Relaxed structures: amorphous SiO2/HfO2 with an oxide layer of 50% B and 50% Ga

Each slab has the added oxide between SiO2 below and HfO2 above. Learned potentials melted, quenched and relaxed it. DFT then relaxed only its middle, for up to 12 steps.

A slab (B4Ga4Hf24O108Si24), relaxed in r2SCAN:
164
Lattice="10.5 0 0 0 10.5 0 0 0 29" pbc="T T F"
O 5.676 0.878 5.344
O 5.989 3.707 5.476
O 4.788 8.552 5.56
O 7.83 5.786 5.752
O 5.156 6.067 6.107
Si 5.959 2.256 6.226
O -0.001 6.681 6.199
O 2.629 6.923 6.239
Si 5.198 10.013 6.163
Si 6.423 5.077 6.252
Si 4.192 7.309 6.466
O 2.158 2.069 6.621
O 1.403 4.589 6.616
Si 8.938 6.659 6.606
O 8.448 8.192 6.599
O 8.978 0.225 6.834
O 7.445 2.252 6.849
O 3.774 10.405 6.832
Si 1.363 6.176 6.939
O 10.113 2.678 7.142
O 6.44 9.789 7.184
O 4.737 2.256 7.326
Si 1.163 3.161 7.302
Si 3.377 1.341 7.416
Si 8.837 1.728 7.447
Si 8.029 9.513 7.392
O 6.666 4.734 7.846
O 8.926 6.031 8.117
O 4.245 7.67 8.064
O 1.363 6.406 8.567
O 6.693 7.176 8.687
Si 7.486 5.762 8.8
O 2.813 1.052 8.914
O 1.645 3.34 8.858
O 8.263 9.516 9.003
O 8.643 1.626 9.054
Si 5.213 7.354 9.304
O 4.019 3.369 9.621
Si 2.677 2.473 9.723
Si 8.215 0.354 9.983
O 4.938 5.831 9.961
Si 0.836 6.665 10.043
O 9.942 7.547 10.116
O 7.927 5.514 10.331
O 6.797 0.848 10.648
Si 4.836 4.356 10.613
O 5.222 8.37 10.572
O 6.215 3.525 10.909
O 0.105 5.425 10.892
Si 9.204 6.311 10.937
O 2.059 7.304 10.873
O 9.248 0.074 11.173
O 2.346 2.245 11.28
Si 6.311 2.049 11.646
O 3.956 4.263 12.011
O 0.992 9.445 11.957
O 4.781 1.769 12.198
Si 2.008 8.235 12.203
Si 5.011 8.313 12.208
O 8.707 6.905 12.33
Si 3.48 2.733 12.35
Si 10.18 10.263 12.437
O 3.477 8.79 12.484
O 5.282 6.842 12.794
O 7.315 2.101 12.9
O 0.167 1.115 13.129
O 5.92 9.322 13.136
O 1.489 7.337 13.444
O 9.348 9.267 13.477
Si 8.852 7.752 13.681
O 2.759 2.676 13.8
Ga 1.468 1.395 14.326
B 0.791 6.553 14.283
Ga 7.415 3.077 14.371
O 7.069 4.877 14.36
O 9.959 6.865 14.591
Hf 5.651 6.341 14.688
O 7.65 7.428 14.659
Si 5.673 9.522 14.762
O 9.181 3.65 14.904
O 1.234 5.473 14.903
O 4.622 0.231 14.973
O 4.135 5.192 15.154
O 1.743 10.392 15.264
B 9.952 2.609 15.388
O 5.045 8.173 15.439
O 0.816 2.739 15.5
Hf 2.556 4.16 15.524
O 9.371 1.425 15.641
O 7.014 9.988 15.583
Hf 8.529 5.502 15.762
O 6.572 2.533 15.923
Ga 5.043 1.516 16.093
O 3.518 2.528 16.302
B 1.389 9.987 16.47
O 6.798 6.15 16.562
Hf 8.573 10.436 16.675
O 0.112 9.543 16.832
O 8.461 4.075 17.448
O 9.389 6.337 17.424
O 2.317 9.924 17.535
O 2.394 4.523 17.568
Ga 7.134 7.467 17.766
O 1.785 7.249 17.884
O 8.421 8.723 17.882
O 5.208 1.619 18.025
Hf 7.02 2.768 18.04
O 7.961 1.069 18.078
O 5.401 4.308 18.088
Hf 3.784 3.044 18.247
Hf 10.369 7.911 18.233
Hf 3.539 8.249 18.219
O 5.413 7.631 18.345
O 2.131 2.096 19.006
Hf 8.911 5.104 19.21
B 0.79 2.457 19.337
Hf 1.91 5.529 19.308
O 0.037 1.366 19.45
O 7.364 6.388 19.35
Hf 1.667 0.068 19.468
Hf 5.37 5.711 19.476
O 0.406 3.772 19.62
O 0.055 6.347 19.625
O 3.56 6.678 19.563
O 7.363 3.77 19.824
O 0.327 9.133 19.772
O 3.404 9.383 19.778
O 3.617 4.202 19.918
O 1.919 5.189 21.496
O 5.416 5.193 21.495
O 8.91 5.194 21.496
O 1.918 10.44 21.496
O 5.417 10.443 21.497
O 8.91 10.445 21.498
O 1.922 2.664 21.688
O 5.423 2.666 21.693
O 8.922 2.668 21.693
O 1.923 7.914 21.689
O 5.423 7.917 21.694
O 8.921 7.918 21.693
Hf 0.172 3.78 21.98
Hf 3.672 3.781 21.98
Hf 7.171 3.784 21.983
Hf 0.173 9.03 21.98
Hf 3.673 9.031 21.981
Hf 7.171 9.034 21.985
Hf 1.922 1.194 23.08
Hf 5.422 1.196 23.083
Hf 8.921 1.197 23.082
Hf 1.923 6.444 23.078
Hf 5.423 6.444 23.082
Hf 8.921 6.447 23.081
O 0.169 5.151 23.448
O 0.169 10.401 23.45
O 0.175 2.342 23.506
O 3.67 2.343 23.507
O 7.173 2.346 23.509
O 3.672 5.15 23.451
O 7.167 5.154 23.455
O 0.175 7.592 23.506
O 3.672 7.592 23.507
O 7.173 7.595 23.509
O 3.673 10.401 23.453
O 7.167 10.404 23.457

A slab (B4Ga4Hf24O108Si24), relaxed in r2SCAN:
164
Lattice="10.5 0 0 0 10.5 0 0 0 29" pbc="T T F"
O 1.223 1.496 5.515
O 0.797 4.043 5.508
O 8.543 4.627 5.484
O 10.306 6.548 5.506
O 5.775 4.204 5.745
O 3.434 2.932 5.8
O 0.224 9.252 5.844
Si 10.056 5 5.989
Si 1.808 2.898 6.124
Si 1.114 0.074 6.297
Si 7.151 4.893 6.308
O 6.842 6.506 6.34
O 2.092 7.518 6.336
O 2.669 10.062 6.35
Si 0.482 7.724 6.388
O 4.549 8.046 6.646
Si 4.738 3.371 6.702
Si 3.081 8.616 6.984
Si 5.918 7.465 7.277
O 5.706 2.26 7.473
O 10.038 4.964 7.62
O 0.391 0.531 7.665
O 8.363 1.619 7.85
O 1.788 3.089 7.762
O 7.397 4.171 7.755
O 6.677 8.809 7.759
O 4.088 4.281 7.899
O 0.072 7.45 7.964
Si 7.131 2.637 8.239
Si 9.507 0.617 8.472
O 2.691 8.867 8.549
Si 2.647 4.184 8.634
O 1.87 5.605 8.624
Si 0.286 5.98 8.644
O 5.611 6.534 8.57
O 8.942 9.605 8.577
Si 7.537 9.067 9.105
O 7.071 2.501 9.853
O 9.405 1.126 10.046
O 7.026 10.382 9.964
O 2.88 3.665 10.148
O 10.227 6.233 10.113
Si 5.811 6.948 10.116
O 7.191 7.849 10.114
Si 3.004 8.532 10.137
Si 7.82 1.201 10.515
O 4.385 7.692 10.462
O 3.238 9.997 10.772
O 1.723 7.807 10.868
O 6.17 5.713 11.082
Si 0.284 7.17 11.357
O 0.659 3.45 11.464
Si 2.275 3.228 11.58
O 8.678 4.626 11.568
O 2.779 1.741 11.989
O 9.74 8.213 11.975
Si 3.528 0.296 12.136
O 7.657 1.265 12.116
Si 10.162 4.501 12.221
Si 7.281 5.248 12.189
O 5.133 0.491 12.383
O 0.429 5.934 12.45
O 2.818 4.205 12.761
Si 6.629 0.389 13.031
O 6.606 4.045 13.022
O 7.694 6.497 13.126
O 7.294 9.481 13.351
O 2.939 9.955 13.378
O 9.952 3.935 13.709
Hf 8.706 8.066 13.781
B 2.874 4.327 14.116
Ga 5.711 3.118 14.189
O 6.417 1.349 14.407
O 0.278 8.094 14.37
B 9.684 3.005 14.63
O 3.981 3.653 14.739
Hf 1.801 9.248 14.804
O 0.133 2.093 14.929
O 2.054 5 14.922
O 6.009 5.798 15.212
O 8.469 3.054 15.273
O 9.263 6.065 15.309
Hf 0.776 6.448 15.691
O 8.56 8.831 15.723
O 1.246 0.312 15.825
O 2.346 7.741 15.86
B 0.676 1.516 16.038
Hf 7.784 5.002 15.955
Ga 7.301 1.668 16.107
O 6.166 3.365 16.053
O 5.233 8.275 16.197
Si 5.556 6.737 16.419
Ga 4.5 4.081 16.526
O 4.33 5.856 17.184
O 5.951 0.944 17.29
O 8.469 0.856 17.315
O 0.689 2.157 17.274
O 10.479 7.534 17.279
O 6.905 6.509 17.387
O 0.776 5.165 17.457
Hf 9.06 9.136 17.552
O 3.468 3.176 17.69
O 8.248 4.197 17.689
Hf 5.245 9.592 17.69
O 3.257 10.046 17.697
Ga 1.71 3.724 18.098
O 0.455 9.964 18.104
O 7.147 9.139 18.355
Si 1.975 9.492 18.537
B 8.829 3.978 18.873
Hf 0.254 6.545 19.002
O 2.06 7.925 18.998
O 5.015 8.027 19.039
Hf 7.226 1.215 19.106
Hf 0.158 1.303 19.182
Hf 3.792 6.457 19.23
O 8.975 7.659 19.214
Hf 3.986 1.781 19.292
O 8.98 2.682 19.336
Hf 6.988 7.238 19.304
O 5.699 2.636 19.38
O 1.833 2.561 19.52
O 5.365 0.151 19.635
O 9.278 5.063 19.615
O 2.067 5.368 19.621
O 8.983 0.135 19.712
O 5.542 5.615 19.711
O 2.037 0.078 19.759
O 0.253 1.284 21.318
O 3.759 1.28 21.312
O 7.264 1.281 21.313
O 0.262 6.536 21.326
O 3.768 6.535 21.318
O 7.263 6.534 21.322
O 0.26 4.01 21.516
O 3.763 4.007 21.503
O 7.262 4.006 21.512
O 0.258 9.256 21.518
O 3.759 9.255 21.512
O 7.262 9.253 21.514
Hf 2.013 5.126 21.802
Hf 5.513 5.124 21.8
Hf 9.01 5.125 21.808
Hf 2.009 10.373 21.801
Hf 5.511 10.369 21.795
Hf 9.008 10.373 21.802
Hf 0.259 2.537 22.902
Hf 3.761 2.538 22.894
Hf 7.259 2.533 22.899
Hf 0.26 7.789 22.912
Hf 3.761 7.786 22.905
Hf 7.26 7.786 22.908
O 2.008 1.245 23.269
O 5.511 1.241 23.264
O 9.006 1.242 23.275
O 2.014 3.686 23.324
O 5.508 3.683 23.325
O 9.008 3.684 23.332
O 2.019 6.494 23.277
O 5.512 6.491 23.278
O 9.009 6.493 23.284
O 2.01 8.937 23.332
O 5.51 8.935 23.328
O 9.008 8.937 23.336

A slab (B4Ga4Hf24O108Si24), relaxed in r2SCAN:
164
Lattice="10.5 0 0 0 10.5 0 0 0 29" pbc="T T F"
O 5.078 5.465 5.536
O 4.267 8.167 5.482
O 4.216 2.88 5.611
O 3.462 0.288 5.725
O 9.48 2.924 5.922
O 1.594 2.156 6.004
O 6.843 3.628 5.975
O 1.657 8.867 6.121
Si 5.261 3.991 6.236
Si 5.203 6.975 6.161
Si 3.259 9.254 6.232
Si 3.172 1.799 6.281
O 6.788 7.422 6.264
O 10.28 0.239 6.357
O 8.656 5.58 6.445
Si 8.335 3.964 6.549
O 9.494 8.159 6.493
Si 0.085 1.847 6.553
Si 0.212 9.227 6.845
Si 8.275 7.118 6.925
O 4.516 6.729 7.601
O 4.916 3.97 7.848
O 3.715 9.208 7.803
O 3.427 1.845 7.892
O 8.313 3.641 8.13
O 0.013 2.103 8.155
O 8.092 7.309 8.546
O 0.502 9.185 8.463
Si 3.869 7.798 8.601
Si 4.4 2.756 8.821
Si 9.313 2.744 9.023
O 2.362 7.375 9.028
O 5.733 1.923 9.216
Si 1.042 8.15 9.543
O 8.352 1.587 9.684
O 10.396 7.032 9.794
Si 8.786 7.139 10.025
O 4.722 7.99 9.954
O 3.754 3.134 10.236
Si 6.906 2.038 10.318
O 9.877 3.645 10.261
O 7.071 3.598 10.606
O 5.536 5.649 10.75
O 8.202 5.849 10.761
O 1.355 9.095 10.827
O 1.446 2.311 10.912
O 8.583 8.315 11.134
O 1.399 5.044 11.198
Si 0.577 3.628 11.296
Si 6.924 5.011 11.282
Si 4.888 7.039 11.262
Si 2.989 2.33 11.398
O 6.494 1.365 11.697
O 3.381 6.733 11.815
O 3.48 0.891 11.9
Si 1.967 6.162 12.216
O 5.823 7.664 12.36
Si 1.061 8.923 12.403
O 0.924 7.314 12.582
O 3.038 3.279 12.716
Si 8.71 8.661 12.724
O 6.953 4.882 12.881
O 10.126 9.437 12.906
O 0.415 3.482 12.954
Ga 6.373 0.475 13.19
O 7.521 9.611 13.162
Si 3.457 0.108 13.347
O 2.272 9.502 13.281
O 4.896 9.925 13.544
Si 1.852 3.789 13.654
O 2.036 5.451 13.714
O 8.376 7.419 13.829
B 6.63 4.108 13.952
Ga 6.374 7.965 14.041
O 5.36 3.6 14.125
O 3.222 1.092 14.608
O 7.637 3.779 14.8
O 6.603 1.06 14.986
O 5.619 6.543 14.984
O 2.225 3.61 15.199
Ga 4.212 3.622 15.462
Ga 8.925 7.247 15.643
O 6.756 8.879 15.615
O 9.721 1.789 15.864
Hf 1.829 5.744 15.918
O 10.312 5.917 15.902
O 1.025 0.257 15.971
O 9.944 8.659 15.976
O 3.988 5.338 16.147
B 5.039 6.286 16.144
Si 6.307 10.334 16.077
Hf 7.894 2.428 16.162
B 0.399 1.426 16.372
Hf 2.899 0.943 16.581
O 4.752 10.243 16.642
O 2.444 7.37 16.931
O 3.969 2.662 16.999
O 7.27 0.407 17.267
O 1.232 2.136 17.253
O 8.13 6.605 17.301
O 6.492 3.135 17.436
O 5.282 6.902 17.369
Hf 0.571 9.105 17.435
O 1.44 4.854 17.591
O 9.009 3.57 17.698
O 2.502 9.897 17.791
Hf 4.014 8.546 17.85
Hf 9.792 5.441 17.984
O 9.967 10.384 18.44
O 0.271 7.329 18.46
Hf 4.692 3.183 18.869
Hf 6.911 6.86 18.981
O 5.668 8.814 18.969
Hf 7.534 3.416 19.131
B 9.84 0.973 19.215
Hf 1.498 3.196 19.151
Hf 1.915 6.395 19.21
Hf 6.964 10.31 19.224
O 5.942 4.801 19.259
O 5.954 1.723 19.465
O 3.154 2.01 19.464
O 3.177 4.763 19.538
O 8.364 5.309 19.546
O 3.149 8.008 19.535
O 8.508 1.392 19.556
O 8.055 8.513 19.569
O 0.303 1.745 19.696
O 0.434 4.937 19.693
O 1.899 3.272 21.271
O 7.147 3.273 21.271
O 1.899 6.773 21.269
O 7.149 6.769 21.269
O 1.899 10.274 21.27
O 7.149 10.271 21.27
O 4.427 3.276 21.47
O 9.677 3.268 21.471
O 4.428 6.774 21.468
O 9.678 6.771 21.467
O 4.427 10.273 21.471
O 9.679 10.27 21.469
Hf 3.316 1.524 21.754
Hf 8.566 1.519 21.755
Hf 3.316 5.025 21.755
Hf 8.566 5.02 21.754
Hf 3.316 8.522 21.754
Hf 8.567 8.521 21.754
Hf 0.653 3.268 22.857
Hf 5.901 3.273 22.858
Hf 0.652 6.769 22.856
Hf 5.904 6.771 22.856
Hf 0.655 10.269 22.857
Hf 5.902 10.271 22.857
O 1.95 1.52 23.227
O 7.197 1.521 23.226
O 1.95 5.023 23.228
O 7.201 5.024 23.229
O 1.95 8.521 23.227
O 7.199 8.524 23.226
O 4.756 1.525 23.282
O 10.009 1.518 23.282
O 4.759 5.025 23.281
O 10.01 5.019 23.279
O 4.758 8.522 23.281
O 10.009 8.519 23.281

A slab (B4Ga4Hf24O108Si24), relaxed in r2SCAN:
164
Lattice="10.5 0 0 0 10.5 0 0 0 29" pbc="T T F"
O 6.141 0.869 5.445
O 5.346 5.989 5.623
O 4.824 8.987 5.566
O 8.602 1.873 5.731
O 6.362 3.542 5.671
O 3.577 0.885 6.065
Si 7.016 2.098 6.072
Si 4.957 0.007 6.173
O 0.947 1.643 6.205
O 10.083 3.88 6.194
Si 5.143 7.518 6.233
O 1.465 5.712 6.299
O 9.335 6.486 6.255
Si 9.977 2.309 6.54
Si 5.979 4.816 6.601
O 6.708 7.78 6.713
Si 10.425 5.354 6.751
Si 2.174 0.802 6.886
O 1.809 9.721 6.857
Si 7.979 6.825 7.131
O 3.753 7.246 7.096
O 7.331 5.355 7.32
Si 2.366 6.455 7.45
O 6.782 2.084 7.684
O 5.356 10.391 7.77
O 5.014 4.557 7.882
O 1.222 7.476 7.995
O 9.706 1.882 8.087
Si 1.21 9.049 8.205
O 10.347 5.186 8.366
Si 6.513 0.741 8.541
O 2.41 1.189 8.482
O 8.545 7.534 8.451
O 10.334 9.829 8.48
O 2.702 5.34 8.577
O 7.905 10.429 8.56
Si 9.359 0.531 8.921
Si 4.13 4.897 9.198
O 2.072 9.45 9.533
Si 2.224 0.518 9.937
Si 10.204 4.865 9.937
O 5.943 1.339 9.97
O 4.818 6.115 10.012
Si 8.838 7.412 10.048
O 4.274 3.529 10.107
O 9.771 3.366 10.278
O 9.026 5.852 10.443
O 9.21 0.86 10.494
O 10.227 8.183 10.466
O 1.117 1.44 10.689
Si 5.472 2.638 10.842
O 1.082 5.064 10.76
O 3.403 0.607 11.013
O 7.665 7.998 11.006
Si 10.162 2.032 11.073
O 6.723 3.48 11.373
Si 4.46 6.447 11.561
O 2.89 6.75 11.617
Si 0.352 8.345 11.963
Si 1.652 5.803 12.082
O 5.325 7.703 12.08
O 1.728 9.199 12.166
O 4.668 2.174 12.305
Si 6.911 7.603 12.39
O 4.8 5.166 12.478
O 0.514 6.841 12.545
Si 3.461 1.004 12.58
O 10.026 2.279 12.64
Ga 6.949 4.409 12.939
O 9.781 9.135 12.858
O 7.406 6.189 12.974
O 2.187 4.756 13.172
B 2.47 9.174 13.345
O 3.517 10.104 13.407
O 2.561 1.984 13.553
Hf 3.86 3.753 13.591
O 7.185 8.773 13.569
B 9.383 2.393 13.841
O 8.242 3.14 13.986
O 6.305 0.936 14.253
O 5.824 3.822 14.319
O 2.145 8.329 14.345
Hf 9.232 8.582 14.604
Si 6.58 9.929 14.666
O 10.009 1.718 14.892
O 9.841 6.841 15.021
Ga 6.757 2.485 15.216
O 3.429 3.435 15.54
O 5.439 9.213 15.496
O 7.985 9.956 15.543
Hf 1.348 2.43 15.614
O 0.619 4.137 15.706
O 10.479 9.641 15.811
Ga 1.506 8.554 16.033
B 4.038 2.608 16.481
Hf 10.12 5.671 16.621
O 7.933 2.192 16.663
O 5.362 2.482 16.734
O 2.83 9.577 16.756
Hf 9.166 0.555 16.874
O 3.028 1.847 17.067
O 8.254 5.997 17.087
O 3.908 7.08 17.316
O 0.745 7.303 17.254
Hf 4.824 8.784 17.304
O 0.389 1.669 17.352
O 7.24 0.16 18.028
O 6.781 8.293 18.066
O 9.042 9.264 18.173
B 7.647 9.363 18.18
Hf 2.627 0.216 18.388
O 10.444 4.528 18.366
Hf 6.912 2.356 18.537
O 3.321 4.383 18.525
O 6.929 4.267 18.692
Hf 7.3 6.215 18.791
O 4.301 9.894 18.828
Hf 3.53 6.229 19.016
O 1.085 9.744 19.022
Hf 0.104 2.821 19.12
Hf 0.132 8.057 19.142
O 8.842 1.946 19.366
Ga 3.667 2.934 19.45
O 5.188 1.952 19.547
O 2.01 1.943 19.589
O 5.382 6.567 19.624
O 1.771 6.921 19.68
O 8.963 6.891 19.654
O 0.098 3.021 21.3
O 3.591 3.023 21.298
O 7.099 3.02 21.297
O 0.097 8.27 21.295
O 3.591 8.272 21.295
O 7.099 8.27 21.292
O 0.101 0.494 21.489
O 3.599 0.497 21.489
O 7.101 0.495 21.491
O 0.102 5.742 21.491
O 3.599 5.746 21.49
O 7.101 5.744 21.484
Hf 1.849 1.615 21.782
Hf 5.351 1.612 21.781
Hf 8.851 1.612 21.782
Hf 1.849 6.863 21.781
Hf 5.352 6.862 21.776
Hf 8.852 6.861 21.778
Hf 0.101 4.277 22.884
Hf 3.599 4.28 22.881
Hf 7.102 4.278 22.877
Hf 0.1 9.525 22.88
Hf 3.599 9.529 22.879
Hf 7.101 9.524 22.878
O 5.349 2.988 23.249
O 5.35 8.236 23.244
O 8.849 8.233 23.247
O 1.851 0.178 23.309
O 5.35 0.176 23.308
O 8.851 0.175 23.309
O 1.849 2.987 23.254
O 8.851 2.985 23.253
O 1.852 5.429 23.311
O 5.353 5.428 23.305
O 8.849 5.427 23.307
O 1.847 8.236 23.25

A slab (B4Ga4Hf24O108Si24), relaxed in r2SCAN:
164
Lattice="10.5 0 0 0 10.5 0 0 0 29" pbc="T T F"
O 1.266 4.502 5.427
O 0.423 7.21 5.536
O 9.204 5.132 5.604
O 2.024 1.841 5.753
O 6.231 4.824 5.792
O 1.295 9.807 5.821
O 7.524 7.031 5.861
O 6.347 9.361 5.942
Si 0.225 5.643 5.992
O 9.134 9.117 5.976
O 3.734 3.728 6.136
Si 7.704 5.474 6.199
Si 2.143 3.384 6.256
Si 0.193 8.676 6.261
O 3.873 10.435 6.345
Si 7.675 8.526 6.423
Si 2.305 0.413 6.486
Si 4.957 4.532 6.821
Si 5.14 9.681 7.018
O 4.251 5.845 7.459
O 0.579 5.734 7.586
O 7.866 5.01 7.747
O 1.551 3.405 7.798
O 4.654 8.32 7.757
O 0.396 8.59 7.852
O 5.615 3.677 8.038
O 7.579 8.41 8.048
O 2.048 0.667 8.07
O 5.914 10.472 8.219
O 7.849 2.363 8.487
Si 4.088 7.032 8.547
Si 7.139 3.821 8.567
Si 1.022 4.642 8.71
O 2.556 7.418 8.897
Si 7.001 9.549 9.042
Si 1.189 8.236 9.2
O 8.236 10.489 9.466
Si 2.099 0.585 9.699
O 10.215 4.691 9.704
Si 7.739 1.475 9.837
O 2.209 4.863 9.815
O 4.838 6.556 9.894
O 1.657 9.554 10.023
O 7.116 4.227 10.121
O 0.131 7.388 10.056
O 3.6 0.979 10.23
O 6.195 1.427 10.291
O 6.353 8.895 10.363
O 1.049 1.579 10.473
Si 10.131 6.011 10.705
O 8.623 1.964 11.061
O 8.59 6.182 11.116
Si 4.88 1.239 11.195
Si 2.107 4.889 11.46
Si 7.506 5.027 11.457
Si 4.79 6.374 11.509
O 0.749 5.723 11.871
Si 5.898 9.011 11.911
O 3.455 5.602 11.98
O 6.129 5.627 12.034
Si 1.187 1.997 12.063
O 1.955 3.427 12.096
O 4.829 7.837 12.2
O 5.137 10.421 12.158
O 4.905 2.456 12.255
O 8.225 4.056 12.534
Si 8.684 2.502 12.567
O 2.113 0.86 12.694
O 10.262 2.192 12.915
O 7.191 8.908 12.862
O 9.233 7.314 13.611
O 7.681 1.791 13.657
Ga 5.792 2.12 13.802
Si 8.416 8.656 13.876
O 9.37 9.915 14.064
Ga 2.872 0.319 14.201
O 1.99 7.643 14.276
Ga 0.364 6.897 14.369
O 0.465 5.098 14.614
O 3.628 9.306 14.749
O 4.273 1.478 14.852
B 3.148 8.025 14.856
O 5.716 3.494 15.08
O 1.271 0.645 15.325
O 7.528 8.421 15.403
Hf 9.305 0.854 15.451
O 3.986 7.21 15.653
O 7.296 5.258 15.754
O 7.392 0.264 15.876
O 9.682 2.742 15.924
B 6.26 4.448 15.919
O 10.164 7.453 16.074
B 6.924 9.544 16.096
O 2.105 2.721 16.207
Hf 0.488 4.145 16.209
B 1.807 1.347 16.322
Hf 4.327 2.659 16.555
Hf 8.201 6.833 16.691
O 5.449 4.38 17.095
O 5.983 9.246 17.071
O 9.772 0.167 17.226
O 1.794 5.59 17.232
O 9.58 5.365 17.4
O 2.341 0.782 17.486
O 5.427 1.488 17.539
Hf 4.56 7.6 17.47
O 2.459 8.116 17.724
O 6.358 6.686 17.751
Hf 0.581 7.277 17.845
O 8.908 8.088 18.193
O 3.368 3.273 18.495
Hf 5.717 0.05 18.823
O 0.712 3.48 18.768
O 7.573 3.532 18.819
Ga 1.999 2.076 18.922
Hf 9.413 9.878 18.941
Hf 2.393 4.959 18.986
Hf 6.191 5.005 18.967
O 4.399 8.961 18.991
Hf 2.46 9.725 19.035
Hf 9.288 4.378 19.14
O 0.652 8.795 19.24
O 4.193 5.962 19.264
O 7.637 0.352 19.442
O 0.643 6.01 19.538
O 0.844 0.787 19.573
O 3.922 0.816 19.599
O 7.871 5.896 19.587
O 2.424 4.774 21.158
O 5.928 4.766 21.161
O 9.424 4.769 21.158
O 2.419 10.02 21.158
O 5.925 10.017 21.163
O 9.415 10.02 21.161
O 2.422 7.297 21.344
O 9.419 7.294 21.348
O 2.424 2.044 21.36
O 5.925 2.041 21.366
O 9.422 2.045 21.362
O 5.921 7.291 21.351
Hf 0.671 0.93 21.647
Hf 0.671 6.179 21.636
Hf 4.17 6.177 21.642
Hf 7.671 6.175 21.642
Hf 4.172 0.93 21.654
Hf 7.673 0.927 21.655
Hf 2.424 3.516 22.744
Hf 5.926 3.512 22.748
Hf 9.426 3.515 22.746
Hf 2.42 8.761 22.737
Hf 5.922 8.758 22.742
Hf 9.42 8.759 22.74
O 0.673 4.805 23.109
O 4.171 4.804 23.113
O 7.676 4.803 23.116
O 0.667 10.049 23.112
O 4.167 10.048 23.116
O 7.67 10.047 23.121
O 0.675 2.364 23.175
O 4.173 2.364 23.18
O 7.675 2.362 23.183
O 0.672 7.609 23.164
O 4.169 7.609 23.168
O 7.671 7.606 23.168

A slab (B4Ga4Hf24O108Si24), relaxed in r2SCAN:
164
Lattice="10.5 0 0 0 10.5 0 0 0 29" pbc="T T F"
O 4.432 2.27 5.372
O 1.666 3.479 5.489
O 6.175 0.134 5.658
O 9.395 3.806 5.717
O 7.003 2.709 5.79
O 8.606 9.774 6.041
Si 5.783 1.675 6.099
Si 3.135 2.977 6.105
O 7.207 5.324 6.332
O 6.801 7.912 6.314
Si 0.353 3.848 6.441
Si 7.929 3.869 6.443
O 0.163 8.031 6.364
Si 7.053 9.508 6.484
O 0.58 0.2 6.598
O 3.737 4.37 6.67
O 2.503 6.864 6.817
Si 10.016 9.482 6.781
O 2.725 1.775 7.111
O 0.433 5.36 7.057
Si 6.63 6.561 7.219
Si 0.928 6.899 7.27
Si 3.577 5.791 7.416
O 5.041 6.431 7.508
Si 1.262 1.297 7.601
O 0.365 2.667 7.587
O 5.627 1.62 7.734
O 8.175 3.65 8.03
O 6.676 9.743 8.057
O 9.646 9.429 8.349
O 7.392 6.573 8.664
Si 6.426 0.661 8.792
O 2.892 5.455 8.848
O 0.65 7.372 8.826
O 1.536 0.612 9.029
O 7.923 1.244 9.054
Si 8.16 2.8 9.415
Si 10.164 8.474 9.548
O 5.466 0.608 10.03
O 4.943 4.713 10.144
Si 8.136 6.415 10.124
O 9.473 2.76 10.334
Si 3.644 5.631 10.295
O 8.918 7.814 10.329
O 3.08 9.5 10.287
O 7.042 3.407 10.427
Si 1.716 10.354 10.414
O 9.293 5.292 10.458
O 4.089 7.166 10.597
O 0.487 9.338 10.636
Si 6.19 4.574 11.171
O 6.974 6.023 11.177
Si 3.849 8.546 11.335
Si 9.681 3.984 11.382
Si 5.551 0.357 11.582
O 0.758 3.879 11.598
O 2.871 5.202 11.631
O 1.883 0.849 11.682
O 5.205 9.315 11.833
O 7.066 0.657 12.086
O 4.477 1.344 12.227
O 5.736 4.198 12.647
Si 1.956 4.277 12.568
O 2.941 8.437 12.673
Si 2.96 1.373 12.754
O 8.952 3.942 12.835
O 2.632 2.897 13.172
B 7.305 0.692 13.392
O 1.372 5.104 13.829
O 3.07 0.305 13.994
O 8.45 1.22 13.995
O 8.508 8.664 14.098
Si 3.005 9.171 14.098
O 6.392 0.191 14.296
Ga 5.956 4.821 14.333
Ga 8.486 3.061 14.372
O 7.053 6.268 14.568
O 0.053 0.135 14.943
Si 8.199 7.307 14.93
O 4.228 8.522 14.939
O 1.679 8.788 14.9
O 6.745 3.214 15.049
O 4.26 4.951 15.058
O 9.555 6.431 15.334
B 0.585 9.451 15.331
B 3.513 3.944 15.501
Hf 0.485 4.99 15.525
Hf 8.661 10.146 15.531
Hf 5.485 1.329 15.722
O 3.944 2.613 15.693
O 9.857 3.266 15.747
O 2.274 4.004 16.136
B 4.664 8.74 16.211
O 10.26 8.799 16.21
O 7.77 8.267 16.314
O 4.764 10.085 16.641
O 7.233 1.272 16.814
O 5.088 7.733 16.999
O 0.957 6.004 17.264
O 9.323 0.286 17.403
O 1.528 1.041 17.44
Hf 10.191 2.093 17.561
O 8.271 6.099 17.648
Hf 2.965 2.507 17.683
Hf 9.997 7.414 17.672
O 4.924 1.782 17.805
Hf 6.787 7.62 18.009
Ga 6.81 2.338 18.089
O 8.626 3.1 18.376
O 1.019 3.401 18.412
O 3.426 4.091 18.747
O 6.324 4.029 18.754
O 8.607 8.389 18.828
O 0.676 8.57 18.773
O 6.436 9.384 18.873
Hf 4.781 0.021 18.965
O 3.303 9.325 18.958
Hf 1.617 5.248 19.062
Hf 1.562 10.242 19.112
Hf 8.217 4.914 19.162
Hf 8.393 10.313 19.157
Ga 4.855 5.088 19.363
O 10.149 5.986 19.529
O 10.179 0.989 19.594
O 6.859 1.22 19.606
O 3.109 1.324 19.561
O 3.292 6.312 19.625
O 6.53 6.325 19.609
O 1.433 5.152 21.239
O 4.932 5.154 21.237
O 8.442 5.153 21.239
O 1.434 10.402 21.238
O 4.935 10.406 21.238
O 8.442 10.401 21.239
O 1.433 2.43 21.435
O 4.93 2.433 21.431
O 8.431 2.43 21.436
O 1.43 7.68 21.438
O 4.93 7.681 21.435
O 8.427 7.679 21.437
Hf 3.181 1.318 21.722
Hf 6.68 1.32 21.723
Hf 10.182 1.317 21.722
Hf 3.179 6.569 21.724
Hf 6.678 6.569 21.725
Hf 10.179 6.567 21.725
Hf 1.433 3.903 22.823
Hf 4.931 3.904 22.822
Hf 8.434 3.903 22.823
Hf 1.431 9.154 22.824
Hf 4.931 9.155 22.823
Hf 8.431 9.153 22.824
O 3.183 2.758 23.248
O 6.679 2.759 23.248
O 10.183 2.757 23.246
O 3.181 5.199 23.196
O 6.682 5.198 23.194
O 10.183 5.198 23.198
O 3.181 8.009 23.249
O 10.178 8.007 23.248
O 3.18 10.449 23.195
O 6.683 10.449 23.193
O 10.183 10.447 23.196
O 6.677 8.007 23.251
